Relaxed structures: I4/mcm Nb5Si3(110) on Imm2 Cu2GeTe3(010)

3 cells of Nb5Si3(110) on 4 of Cu2GeTe3(010), with [1-11] along [10-1]; the film is strained by −1.7% and −4.7% in the plane and +2.1% along its normal. The learned potential PET-MAD placed the film on the substrate, for up to three pairs of terminations. DFT then relaxed up to 6 Å on each side of the interface, with the rest of the substrate held and the rest of the film rigid, and the same atoms of each slab alone.

The interface (16 Cu, 8 Ge, 60 Nb, 36 Si and 24 Te atoms), relaxed in r2SCAN+rVV10:
144
Lattice="4.2799 5.8861 0 -12.8396 5.8861 0 0 0 40.32" pbc="T T F"
Te -6.427 4.366 7.42
Te -2.147 4.366 7.42
Te 2.133 4.366 7.42
Te -6.427 10.252 7.42
Cu -8.565 5.487 8.1
Cu -4.285 5.487 8.1
Cu -0.005 5.487 8.1
Cu -8.565 11.373 8.1
Te -0.003 1.495 9.72
Ge -6.423 3.132 9.674
Ge -2.143 3.132 9.674
Ge 2.137 3.132 9.674
Te -8.563 7.382 9.72
Te -4.283 7.382 9.72
Te -0.003 7.382 9.72
Ge -6.423 9.018 9.674
Cu 0.002 0.016 11.799
Cu -8.558 5.902 11.799
Cu -4.278 5.902 11.799
Cu 0.002 5.902 11.799
Te -6.418 4.535 11.875
Te -2.139 4.535 11.875
Te 2.141 4.535 11.875
Te -6.418 10.421 11.875
Cu -2.218 8.446 13.447
Cu -10.648 8.635 13.619
Te -0.005 1.54 13.829
Cu -2.146 2.928 13.841
Te -8.437 7.441 13.798
Te 0.012 7.393 13.861
Cu -6.319 8.863 13.888
Te -4.334 7.281 14.061
Te 2.23 4.476 15.524
Te -6.513 10.424 15.937
Te -2.149 4.239 16.081
Ge -0.088 0.341 16.237
Ge 0.017 5.998 16.151
Ge -9.404 6.762 16.156
Ge -3.976 6.069 16.561
Te -7.344 5.101 17.23
Cu -10.273 8.619 17.342
Te -1.998 7.486 18.319
Te -2.514 1.177 18.492
Cu -5.234 5.202 18.504
Cu -9.526 5.371 18.547
Te -8.099 9.001 18.548
Te 0.472 3.269 18.562
Cu -2.911 5.096 18.942
Nb -7.292 3.75 19.942
Nb -7.354 6.648 19.945
Nb -4.334 2.802 20.048
Nb 2.671 4.713 20.011
Nb -0.206 5.677 20.027
Nb -10.225 7.631 20.033
Si -5.167 8.136 20.691
Si -12.28 6.135 20.81
Si -2.213 4.14 20.902
Nb -9.695 4.96 21.199
Nb -4.904 5.445 21.163
Nb -2.568 6.965 21.155
Nb -2.022 1.455 21.264
Nb 0.295 2.953 21.286
Nb -7.752 9.345 21.253
Si -5.865 3.244 22.096
Si -7.296 5.196 22.106
Si 1.248 5.179 22.139
Si -8.73 7.149 22.12
Si -0.171 7.163 22.139
Si -10.146 9.115 22.154
Nb -6.334 7.375 23.117
Nb -3.975 8.896 23.115
Nb -3.491 3.458 23.162
Nb -1.133 5.003 23.169
Nb 3.644 5.399 23.169
Nb -11.105 6.923 23.173
Si -3.724 6.181 23.407
Si -6.572 10.096 23.441
Si -0.894 2.254 23.46
Nb -5.801 4.759 24.246
Nb 1.189 3.663 24.281
Nb -8.786 5.627 24.258
Nb 1.328 6.721 24.275
Nb -1.671 7.606 24.262
Nb -8.644 8.675 24.28
Nb -0.163 1.281 25.783
Si -4.186 2.888 25.783
Nb -1.593 3.22 25.784
Si -7.557 3.574 25.783
Si 2.947 4.85 25.783
Nb -3.016 5.205 25.783
Si -0.424 5.536 25.783
Si -7.039 6.812 25.783
Nb -4.447 7.144 25.784
Si -10.411 7.498 25.783
Nb -5.869 9.13 25.783
Nb -7.3 11.068 25.784
Nb 1.172 3.665 27.274
Nb -5.785 4.764 27.275
Nb -8.815 5.627 27.274
Nb 1.348 6.726 27.275
Nb -1.681 7.589 27.274
Nb -8.638 8.688 27.275
Si -0.879 2.252 28.175
Si -3.732 6.176 28.175
Si -6.585 10.1 28.175
Nb -3.483 3.42 28.339
Nb -1.128 5.008 28.34
Nb 3.65 5.382 28.339
Nb -11.114 6.97 28.34
Nb -6.336 7.344 28.339
Nb -3.981 8.932 28.34
Si -5.872 3.233 29.423
Si -7.299 5.195 29.418
Si 1.261 5.195 29.423
Si -8.726 7.157 29.423
Si -0.166 7.157 29.418
Si -10.152 9.119 29.418
Nb -2.029 1.477 30.381
Nb 0.273 3.026 30.381
Nb -9.714 4.988 30.381
Nb -4.883 5.401 30.381
Nb -2.581 6.95 30.381
Nb -7.736 9.325 30.381
Si -2.306 4.214 30.563
Si -12.292 6.176 30.563
Si -5.159 8.138 30.563
Nb -4.344 2.81 31.583
Nb -7.398 3.655 31.583
Nb 2.789 4.772 31.583
Nb -0.265 5.617 31.583
Nb -7.198 6.734 31.583
Nb -10.251 7.579 31.583
Nb -0.166 1.245 32.877
Nb -1.591 3.259 32.875
Si 0.987 3.551 32.93
Si -5.6 4.879 32.93
Nb -3.02 5.169 32.877
Si -8.999 5.513 32.93
Si 1.533 6.841 32.93
Nb -4.444 7.183 32.875
Si -1.866 7.475 32.93
Si -8.453 8.803 32.93
Nb -5.873 9.093 32.877
Nb -7.297 11.107 32.875

The strained slab of I4/mcm Nb5Si3(110) alone (60 Nb and 36 Si atoms), relaxed in r2SCAN+rVV10:
96
Lattice="4.2799 5.8861 0 -12.8396 5.8861 0 0 0 25.92" pbc="T T F"
Nb -4.48 2.728 6.546
Nb -7.271 3.719 6.546
Nb 2.653 4.691 6.546
Nb -0.138 5.681 6.547
Nb -7.333 6.652 6.546
Nb -10.124 7.643 6.546
Si -2.309 4.205 7.131
Si -12.295 6.167 7.131
Si -5.162 8.129 7.131
Nb -2.086 1.471 7.612
Nb 0.321 3.014 7.612
Nb -9.665 4.976 7.612
Nb -4.939 5.395 7.612
Nb -2.532 6.939 7.612
Nb -7.792 9.319 7.612
Si -5.875 3.224 8.624
Si -7.302 5.186 8.636
Si 1.258 5.186 8.624
Si -8.729 7.148 8.624
Si -0.169 7.148 8.636
Si -10.155 9.11 8.636
Nb -3.468 3.446 9.55
Nb -1.15 4.964 9.549
Nb 3.665 5.408 9.55
Nb -11.136 6.926 9.549
Nb -6.321 7.37 9.55
Nb -4.003 8.888 9.549
Si -0.883 2.243 9.831
Si -3.736 6.167 9.831
Si -6.589 10.091 9.831
Nb 1.175 3.656 10.719
Nb -5.793 4.753 10.72
Nb -8.811 5.618 10.719
Nb 1.34 6.715 10.72
Nb -1.678 7.58 10.719
Nb -8.646 8.677 10.72
Nb -0.167 1.274 12.205
Si -4.19 2.881 12.205
Nb -1.597 3.213 12.206
Si -7.561 3.566 12.205
Si 2.943 4.843 12.205
Nb -3.02 5.198 12.205
Si -0.428 5.529 12.205
Si -7.043 6.805 12.205
Nb -4.451 7.137 12.206
Si -10.415 7.491 12.205
Nb -5.873 9.122 12.205
Nb -7.304 11.061 12.206
Nb 1.168 3.657 13.696
Nb -5.789 4.756 13.697
Nb -8.819 5.619 13.696
Nb 1.344 6.718 13.697
Nb -1.685 7.581 13.696
Nb -8.642 8.68 13.697
Si -0.883 2.244 14.597
Si -3.736 6.168 14.597
Si -6.589 10.092 14.597
Nb -3.487 3.412 14.761
Nb -1.132 5.001 14.762
Nb 3.646 5.374 14.761
Nb -11.118 6.963 14.762
Nb -6.34 7.336 14.761
Nb -3.985 8.925 14.762
Si -5.876 3.226 15.845
Si -7.303 5.188 15.84
Si 1.257 5.188 15.845
Si -8.73 7.15 15.845
Si -0.17 7.15 15.84
Si -10.156 9.112 15.84
Nb -2.033 1.47 16.803
Nb 0.269 3.018 16.803
Nb -9.718 4.98 16.803
Nb -4.886 5.394 16.803
Nb -2.584 6.942 16.803
Nb -7.74 9.318 16.803
Si -2.31 4.206 16.985
Si -12.296 6.168 16.985
Si -5.163 8.13 16.985
Nb -4.348 2.802 18.005
Nb -7.402 3.647 18.005
Nb 2.785 4.764 18.005
Nb -0.269 5.609 18.005
Nb -7.202 6.726 18.005
Nb -10.255 7.571 18.005
Nb -0.17 1.237 19.299
Nb -1.595 3.251 19.297
Nb -3.024 5.161 19.299
Nb -4.448 7.175 19.297
Nb -5.877 9.085 19.299
Nb -7.301 11.1 19.297
Si 0.983 3.543 19.352
Si -5.604 4.871 19.352
Si -9.003 5.505 19.352
Si 1.529 6.833 19.352
Si -1.87 7.467 19.352
Si -8.457 8.795 19.352

The interface (16 Cu, 8 Ge, 60 Nb, 36 Si and 24 Te atoms), relaxed in r2SCAN+rVV10:
144
Lattice="4.2799 5.8861 0 -12.8396 5.8861 0 0 0 40.32" pbc="T T F"
Te -6.427 4.366 7.213
Te -2.147 4.366 7.213
Te 2.133 4.366 7.213
Te -6.427 10.252 7.213
Cu -8.565 5.487 7.892
Cu -4.285 5.487 7.892
Cu -0.005 5.487 7.892
Cu -8.565 11.373 7.892
Te -0.003 1.495 9.512
Ge -6.423 3.132 9.466
Ge -2.143 3.132 9.466
Ge 2.137 3.132 9.466
Te -8.563 7.382 9.512
Te -4.283 7.382 9.512
Te -0.003 7.382 9.512
Ge -6.423 9.018 9.466
Cu 0.002 0.016 11.592
Cu -8.558 5.902 11.592
Cu -4.278 5.902 11.592
Cu 0.002 5.902 11.592
Te -6.418 4.535 11.668
Te -2.139 4.535 11.668
Te 2.141 4.535 11.668
Te -6.418 10.421 11.668
Te 0.034 1.544 13.576
Te -4.263 7.435 13.639
Te -8.583 7.476 13.587
Te 0.017 7.551 13.553
Cu -2.071 2.943 13.66
Cu -6.441 2.959 13.677
Cu 2.126 2.956 13.658
Cu -6.414 8.831 13.72
Te -6.459 4.536 15.736
Te 2.07 4.558 15.702
Ge -8.783 5.964 15.705
Te -2.001 4.368 15.826
Ge -0.079 6.22 15.784
Ge 0.013 0.341 15.926
Ge -4.203 6.131 15.948
Te -6.594 10.185 15.945
Cu 1.886 3.328 17.875
Te -8.775 7.585 17.877
Te -4.155 8.276 18.004
Cu -6.053 3.76 18.134
Te 0.07 7.761 18.062
Cu -0.967 4.167 18.171
Te -0.202 1.676 18.655
Cu -6.231 9.767 19.038
Nb -0.594 6.032 20.244
Nb -2.114 7.949 20.201
Nb -10.601 7.974 20.237
Si -1.928 3.841 20.34
Nb 0.731 4.026 20.277
Si -5.255 4.465 20.312
Nb -9.141 6.015 20.306
Nb -7.818 4.07 20.362
Si -11.706 5.544 20.351
Si -4.673 7.557 20.449
Si -7.996 8.352 20.445
Si 1.96 6.243 20.453
Nb -0.578 1.668 21.668
Nb -3.603 2.515 21.65
Nb -3.418 5.593 21.725
Nb -9.324 10.335 21.685
Nb -6.492 6.422 21.765
Nb -6.205 9.463 21.777
Si 1.475 3.051 22.602
Si -1.356 6.99 22.585
Si -8.519 5.033 22.694
Nb -5.913 3.804 22.881
Nb -1.103 4.255 22.913
Nb -11.085 6.237 22.894
Nb -8.788 7.757 22.95
Nb 1.19 5.768 22.953
Nb -3.941 8.179 22.954
Si -2.095 2.073 23.835
Si 3.622 6.006 23.847
Si -3.514 4.029 23.857
Si -4.943 5.991 23.873
Si -6.365 7.957 23.903
Si -7.788 9.939 23.864
Nb 0.293 2.285 24.9
Nb 2.666 3.843 24.899
Nb -7.328 5.795 24.921
Nb -2.546 6.199 24.895
Nb -0.196 7.758 24.898
Nb -5.404 10.125 24.93
Si 0.044 5.02 25.156
Si -9.94 6.979 25.155
Si -2.79 8.948 25.152
Nb -1.999 3.608 26.015
Nb -5.025 4.471 26.016
Nb -11.985 5.57 26.015
Nb 2.108 6.433 26.016
Nb -4.852 7.532 26.015
Nb -7.878 8.396 26.016
Si -0.399 1.734 27.509
Si -3.77 2.419 27.509
Nb -7.792 4.027 27.51
Nb 0.772 4.051 27.509
Si -3.252 5.658 27.509
Nb -9.215 6.013 27.509
Nb -0.659 5.99 27.51
Si -6.623 6.343 27.509
Nb -10.646 7.952 27.51
Nb -2.082 7.975 27.509
Si -6.105 9.582 27.509
Si -9.476 10.268 27.509
Nb -1.989 3.613 28.968
Nb -5.032 4.467 28.968
Nb -11.976 5.575 28.968
Nb 2.101 6.429 28.968
Nb -4.843 7.537 28.968
Nb -7.885 8.391 28.968
Si 0.056 5.02 29.855
Si -9.93 6.982 29.855
Si -2.797 8.944 29.855
Nb 0.326 2.286 30.108
Nb 2.641 3.834 30.107
Nb -7.345 5.796 30.107
Nb -2.527 6.21 30.108
Nb -0.212 7.758 30.107
Nb -5.381 10.134 30.108
Si -2.083 2.078 31.059
Si -3.509 4.04 31.053
Si -4.937 6.002 31.059
Si 3.624 6.003 31.053
Si -6.362 7.965 31.053
Si -7.79 9.926 31.059
Nb -5.885 3.84 32.069
Nb -1.131 4.238 32.067
Nb 1.248 5.802 32.069
Nb -11.118 6.2 32.067
Nb -8.738 7.764 32.069
Nb -3.985 8.162 32.067
Si 1.483 3.058 32.532
Si -8.504 5.02 32.532
Si -1.371 6.982 32.532
Nb -0.697 1.572 33.145
Nb -3.473 2.578 33.147
Nb -3.55 5.496 33.145
Nb -6.326 6.503 33.147
Nb -6.403 9.42 33.145
Nb -9.179 10.427 33.147

The strained slab of I4/mcm Nb5Si3(110) alone (60 Nb and 36 Si atoms), relaxed in r2SCAN+rVV10:
96
Lattice="4.2799 5.8861 0 -12.8396 5.8861 0 0 0 25.92" pbc="T T F"
Si -1.809 3.751 6.588
Nb 0.753 4.031 6.581
Nb -7.823 4.094 6.582
Si -5.263 4.375 6.588
Si -11.795 5.713 6.588
Nb -9.233 5.994 6.581
Nb -0.69 6.056 6.582
Si 1.87 6.337 6.588
Si -4.662 7.675 6.588
Nb -10.676 8.018 6.582
Nb -2.1 7.956 6.581
Si -8.116 8.299 6.588
Nb -0.567 1.681 7.872
Nb -3.651 2.522 7.872
Nb -3.42 5.605 7.872
Nb -6.504 6.446 7.872
Nb -6.274 9.529 7.872
Nb -9.357 10.37 7.872
Si 1.458 3.082 8.893
Si -8.529 5.044 8.893
Si -1.396 7.006 8.893
Nb -5.957 3.837 9.134
Nb -1.115 4.29 9.134
Nb 1.176 5.799 9.134
Nb -11.101 6.252 9.134
Nb -8.81 7.761 9.134
Nb -3.968 8.214 9.134
Si -2.109 2.101 10.046
Si -4.962 6.025 10.047
Si -7.816 9.949 10.047
Si -3.536 4.063 10.054
Si 3.597 6.025 10.054
Si -6.389 7.987 10.054
Nb 0.268 2.293 11.104
Nb 2.647 3.871 11.105
Nb -7.339 5.833 11.104
Nb -2.585 6.217 11.104
Nb -0.206 7.795 11.105
Nb -5.439 10.141 11.104
Si 0.031 5.044 11.359
Si -9.955 7.006 11.359
Si -2.822 8.968 11.359
Nb -2.023 3.631 12.215
Nb -5.049 4.495 12.216
Nb -12.009 5.593 12.215
Nb 2.084 6.457 12.216
Nb -4.876 7.555 12.215
Nb -7.902 8.419 12.216
Si -0.423 1.757 13.708
Si -3.794 2.443 13.709
Nb -7.816 4.051 13.709
Nb 0.748 4.074 13.709
Si -3.276 5.681 13.708
Nb -9.239 6.036 13.709
Nb -0.683 6.013 13.709
Si -6.647 6.367 13.709
Nb -10.67 7.975 13.709
Nb -2.106 7.998 13.709
Si -6.129 9.605 13.708
Si -9.5 10.291 13.709
Nb -2.013 3.636 15.167
Nb -5.056 4.491 15.167
Nb -12 5.598 15.167
Nb 2.077 6.452 15.167
Nb -4.867 7.56 15.167
Nb -7.909 8.415 15.167
Si 0.032 5.044 16.055
Si -9.954 7.006 16.055
Si -2.821 8.968 16.055
Nb 0.302 2.31 16.307
Nb 2.617 3.857 16.307
Nb -7.369 5.819 16.307
Nb -2.551 6.234 16.307
Nb -0.236 7.781 16.307
Nb -5.405 10.158 16.307
Si -2.107 2.102 17.259
Si -3.533 4.064 17.252
Si -4.961 6.026 17.259
Si 3.6 6.026 17.252
Si -6.386 7.988 17.252
Si -7.814 9.95 17.259
Nb -5.909 3.864 18.268
Nb -1.155 4.261 18.267
Nb 1.225 5.826 18.268
Nb -11.142 6.223 18.267
Nb -8.762 7.788 18.268
Nb -4.009 8.186 18.267
Si 1.459 3.081 18.732
Si -8.528 5.043 18.732
Si -1.395 7.005 18.732
Nb -0.72 1.595 19.345
Nb -3.497 2.602 19.347
Nb -3.574 5.519 19.345
Nb -6.35 6.526 19.347
Nb -6.427 9.444 19.345
Nb -9.203 10.45 19.347

The interface (16 Cu, 8 Ge, 60 Nb, 36 Si and 24 Te atoms), relaxed in r2SCAN+rVV10:
144
Lattice="4.2799 5.8861 0 -12.8396 5.8861 0 0 0 40.32" pbc="T T F"
Te -6.427 4.366 7.222
Te -2.147 4.366 7.222
Te 2.133 4.366 7.222
Te -6.427 10.252 7.222
Cu -8.565 5.487 7.902
Cu -4.285 5.487 7.902
Cu -0.005 5.487 7.902
Cu -8.565 11.373 7.902
Te -0.003 1.495 9.521
Ge -6.423 3.132 9.476
Ge -2.143 3.132 9.476
Ge 2.137 3.132 9.476
Te -8.563 7.382 9.521
Te -4.283 7.382 9.521
Te -0.003 7.382 9.521
Ge -6.423 9.018 9.476
Cu 0.002 0.016 11.601
Cu -8.558 5.902 11.601
Cu -4.278 5.902 11.601
Cu 0.002 5.902 11.601
Te -6.418 4.535 11.677
Te -2.139 4.535 11.677
Te 2.141 4.535 11.677
Te -6.418 10.421 11.677
Te 0.014 1.587 13.515
Te 0.019 7.565 13.541
Te -4.26 7.51 13.597
Cu -10.619 8.744 13.61
Cu -6.48 8.76 13.65
Cu -2.099 2.949 13.651
Cu -6.407 3.042 13.788
Te -8.559 7.262 13.801
Ge 4.161 5.849 15.529
Te 2.019 4.28 15.699
Te -2.093 4.597 15.654
Ge 0.114 6.142 15.737
Te -6.623 10.147 15.842
Ge -4.179 6.298 15.931
Te -6.125 4.386 16.017
Ge -8.57 5.987 16.221
Te -0.788 1.81 17.242
Te -4.227 8.624 17.993
Cu -7.727 9.456 18.092
Cu -1.676 4.778 18.202
Te -9.763 7.906 18.267
Te -0.251 7.001 18.421
Cu -5.997 3.324 18.682
Cu 0.399 3.272 19.214
Si -0.51 1.093 19.701
Si -3.457 5.031 19.734
Si -1.974 3.13 19.806
Si -6.152 9.071 19.793
Si -7.532 11.053 19.76
Si -4.763 6.988 19.853
Nb -8.572 8.824 20.727
Nb -0.942 5.337 20.764
Nb 1.399 6.882 20.848
Nb -10.9 7.312 20.833
Nb -5.746 4.908 20.919
Si -1.228 8.106 20.945
Nb -3.75 9.236 20.853
Si 1.658 4.19 20.978
Si -8.276 6.043 20.985
Nb -0.378 2.721 21.902
Nb -3.429 3.576 21.916
Nb 3.71 5.524 21.869
Nb -3.204 6.639 21.913
Nb -6.286 7.531 21.858
Nb -6.07 10.586 21.887
Si -7.856 9.387 23.337
Si -2.131 1.516 23.379
Nb -6.179 3.142 23.403
Si -1.647 4.775 23.354
Nb -7.604 5.129 23.419
Nb 0.948 5.103 23.388
Si -5.002 5.466 23.396
Si -11.657 6.734 23.365
Nb -9.039 7.07 23.374
Nb -0.467 7.087 23.384
Si -4.507 8.694 23.37
Nb -10.459 9.047 23.366
Nb -0.389 2.724 24.873
Nb -3.414 3.595 24.889
Nb 3.72 5.548 24.879
Nb -3.235 6.636 24.892
Nb -6.268 7.518 24.881
Nb -6.094 10.56 24.888
Si 1.667 4.135 25.779
Si -8.32 6.097 25.779
Si -1.186 8.059 25.779
Nb -5.729 4.922 25.96
Nb -0.925 5.31 25.96
Nb 1.405 6.884 25.96
Nb -10.912 7.272 25.96
Nb -8.582 8.846 25.96
Nb -3.779 9.234 25.96
Si -0.475 1.193 27.012
Si -1.901 3.156 27.004
Si -3.328 5.117 27.012
Si -4.754 7.08 27.004
Si -6.181 9.041 27.012
Si -7.608 11.004 27.004
Nb -4.301 2.958 28.057
Nb 0.501 3.347 28.056
Nb 2.832 4.92 28.057
Nb -9.486 5.309 28.056
Nb -7.154 6.882 28.057
Nb -2.352 7.271 28.056
Si -6.892 4.132 28.237
Si 0.241 6.094 28.237
Si -9.745 8.056 28.237
Nb -1.988 1.632 29.133
Nb -1.814 4.675 29.133
Nb -4.841 5.556 29.133
Nb -11.8 6.637 29.133
Nb -4.667 8.6 29.133
Nb -7.694 9.48 29.133
Si -0.192 2.803 30.599
Nb -6.182 3.168 30.629
Si -3.607 3.501 30.6
Si -10.178 4.765 30.599
Nb -7.601 5.098 30.626
Nb 0.951 5.13 30.629
Si 3.526 5.463 30.6
Si -3.045 6.727 30.599
Nb -9.036 7.092 30.629
Nb -0.468 7.06 30.626
Si -6.46 7.425 30.6
Nb -10.454 9.022 30.626
Nb -2.015 1.639 32.046
Nb -1.779 4.664 32.041
Nb -4.868 5.563 32.046
Nb -11.766 6.626 32.041
Nb -4.632 8.588 32.041
Nb -7.722 9.487 32.046
Nb -4.319 2.995 33.051
Nb 0.52 3.315 33.053
Si -6.893 4.135 33.104
Nb 2.814 4.957 33.051
Nb -9.466 5.277 33.053
Si 0.24 6.097 33.104
Nb -7.173 6.919 33.051
Nb -2.333 7.239 33.053
Si -9.746 8.059 33.104

The strained slab of I4/mcm Nb5Si3(110) alone (60 Nb and 36 Si atoms), relaxed in r2SCAN+rVV10:
96
Lattice="4.2799 5.8861 0 -12.8396 5.8861 0 0 0 26.88" pbc="T T F"
Si -0.478 1.181 6.753
Si -1.904 3.143 6.754
Si -3.331 5.105 6.753
Si -4.757 7.067 6.754
Si -6.184 9.029 6.753
Si -7.611 10.991 6.754
Si 1.662 4.124 7.903
Nb -5.728 4.914 7.882
Nb -0.934 5.297 7.882
Si -8.324 6.086 7.903
Nb 1.405 6.876 7.882
Nb -10.92 7.259 7.882
Si -1.191 8.048 7.903
Nb -8.582 8.838 7.882
Nb -3.787 9.221 7.882
Nb -0.361 2.731 8.882
Nb -3.448 3.556 8.882
Nb 3.685 5.518 8.882
Nb -3.214 6.655 8.882
Nb -6.301 7.48 8.882
Nb -6.068 10.579 8.882
Si -2.138 1.525 10.372
Nb -6.189 3.133 10.394
Si -1.672 4.761 10.372
Nb -7.607 5.116 10.395
Nb 0.944 5.095 10.394
Si -4.991 5.45 10.372
Si -11.658 6.723 10.372
Nb -9.042 7.057 10.394
Nb -0.474 7.078 10.395
Si -4.525 8.685 10.372
Nb -10.46 9.04 10.395
Si -7.844 9.374 10.372
Nb -0.392 2.702 11.896
Nb -3.418 3.585 11.896
Nb 3.716 5.547 11.896
Nb -3.245 6.626 11.896
Nb -6.271 7.509 11.896
Nb -6.098 10.551 11.896
Si 1.662 4.124 12.783
Si -8.324 6.086 12.783
Si -1.191 8.048 12.783
Nb -5.733 4.911 12.965
Nb -0.93 5.299 12.964
Nb 1.4 6.873 12.965
Nb -10.916 7.261 12.964
Nb -8.586 8.835 12.965
Nb -3.783 9.223 12.964
Si -0.479 1.183 14.016
Si -1.905 3.145 14.008
Si -3.332 5.107 14.016
Si -4.759 7.069 14.008
Si -6.185 9.031 14.016
Si -7.612 10.993 14.008
Nb -4.305 2.947 15.061
Nb 0.497 3.336 15.061
Nb 2.828 4.909 15.061
Nb -9.49 5.298 15.061
Nb -7.159 6.871 15.061
Nb -2.357 7.26 15.061
Si -6.896 4.122 15.242
Si 0.237 6.084 15.242
Si -9.75 8.046 15.242
Nb -1.992 1.621 16.138
Nb -1.818 4.665 16.137
Nb -4.845 5.545 16.138
Nb -11.805 6.627 16.137
Nb -4.672 8.589 16.137
Nb -7.699 9.47 16.138
Si -0.196 2.793 17.604
Nb -6.186 3.157 17.633
Si -3.611 3.49 17.604
Si -10.182 4.755 17.604
Nb -7.605 5.087 17.631
Nb 0.947 5.119 17.633
Si 3.522 5.452 17.604
Si -3.049 6.717 17.604
Nb -0.472 7.049 17.631
Nb -9.04 7.081 17.633
Si -6.464 7.414 17.604
Nb -10.459 9.011 17.631
Nb -1.783 4.654 19.046
Nb -11.77 6.616 19.046
Nb -4.637 8.578 19.046
Nb -2.019 1.629 19.05
Nb -4.872 5.553 19.05
Nb -7.726 9.477 19.05
Nb -4.324 2.984 20.056
Nb 0.516 3.304 20.058
Si -6.898 4.124 20.108
Nb 2.81 4.946 20.056
Nb -9.471 5.266 20.058
Si 0.236 6.086 20.108
Nb -7.177 6.908 20.056
Nb -2.338 7.228 20.058
Si -9.751 8.049 20.108
